Relaxed point defects in Ag2CdSiTe4 (I-4)

Each is one defect in a periodic cell, named by the atoms that it adds and removes. Nearby atoms may have rearranged, and its site needn't be the most stable one. Unless it was free, the lattice is the bulk crystal's, which may come from another functional.

One Te vacancy (Ag16Cd8Si8Te31), relaxed in r2SCAN+rVV10:
63
Lattice="-12.7393 0 0 -12.7393 -12.7393 0 6.3696 6.3696 12.2322" pbc="T T T"
Si -15.935 -3.203 0.021
Ag -12.834 -12.631 0.149
Si -9.596 -9.594 0.071
Si -9.601 -3.113 0.069
Ag -12.61 -6.586 0.216
Te -20.818 -11.074 1.447
Te -17.463 -8.096 1.366
Te -14.441 -4.694 1.436
Te -4.738 -1.768 1.437
Te -8.129 -4.637 1.458
Te -11.09 -1.654 1.546
Te -14.407 -10.802 1.581
Te -11.164 -8.497 1.774
Cd -3.204 0.036 2.945
Ag -19.085 -9.608 3.001
Cd -9.722 -6.393 2.983
Cd -15.862 -6.537 3.081
Ag -12.81 -3.206 3.068
Ag -6.438 -3.213 3.134
Cd -9.804 0.31 3.253
Ag 0.997 2.127 4.391
Te -13.902 -8.073 4.501
Te -20.508 -7.784 4.541
Te -7.914 -1.362 4.617
Te -1.417 -1.365 4.624
Te -17.578 -4.883 4.666
Te -11.294 -4.84 4.712
Te -4.89 1.528 4.684
Si 0.088 0.272 5.887
Ag -15.825 -9.433 6.042
Ag -9.44 -9.416 6.048
Si -12.732 -6.427 6.05
Si -19.09 -6.354 6.094
Ag -15.846 -3.11 6.066
Ag -9.523 -3.115 6.124
Si -6.392 0.055 6.075
Te -11.299 -1.316 7.404
Te -11.258 -7.917 7.497
Te -17.62 -7.848 7.523
Te -14.227 -4.965 7.499
Te -7.879 -4.929 7.531
Te -4.901 -1.421 7.503
Te -7.936 1.48 7.507
Te -1.534 1.451 7.493
Ag -9.589 -6.431 9.14
Cd -12.796 -3.072 9.086
Ag -9.572 -0.061 9.147
Ag -15.959 -6.352 9.151
Cd -6.372 -3.182 9.168
Ag -3.273 0.059 9.191
Cd -0.085 3.146 9.186
Cd -6.417 3.187 9.21
Te -11.018 -4.624 10.705
Te -17.405 -4.703 10.823
Te -8.08 -1.663 10.819
Te -1.833 -1.674 10.833
Te -10.996 1.692 10.769
Te -1.777 4.701 10.813
Te -4.704 1.687 10.923
Te 4.624 4.723 10.868
Ag -12.687 -6.341 12.177
Si -9.548 -3.19 12.222
Ag -0.045 0.054 12.193
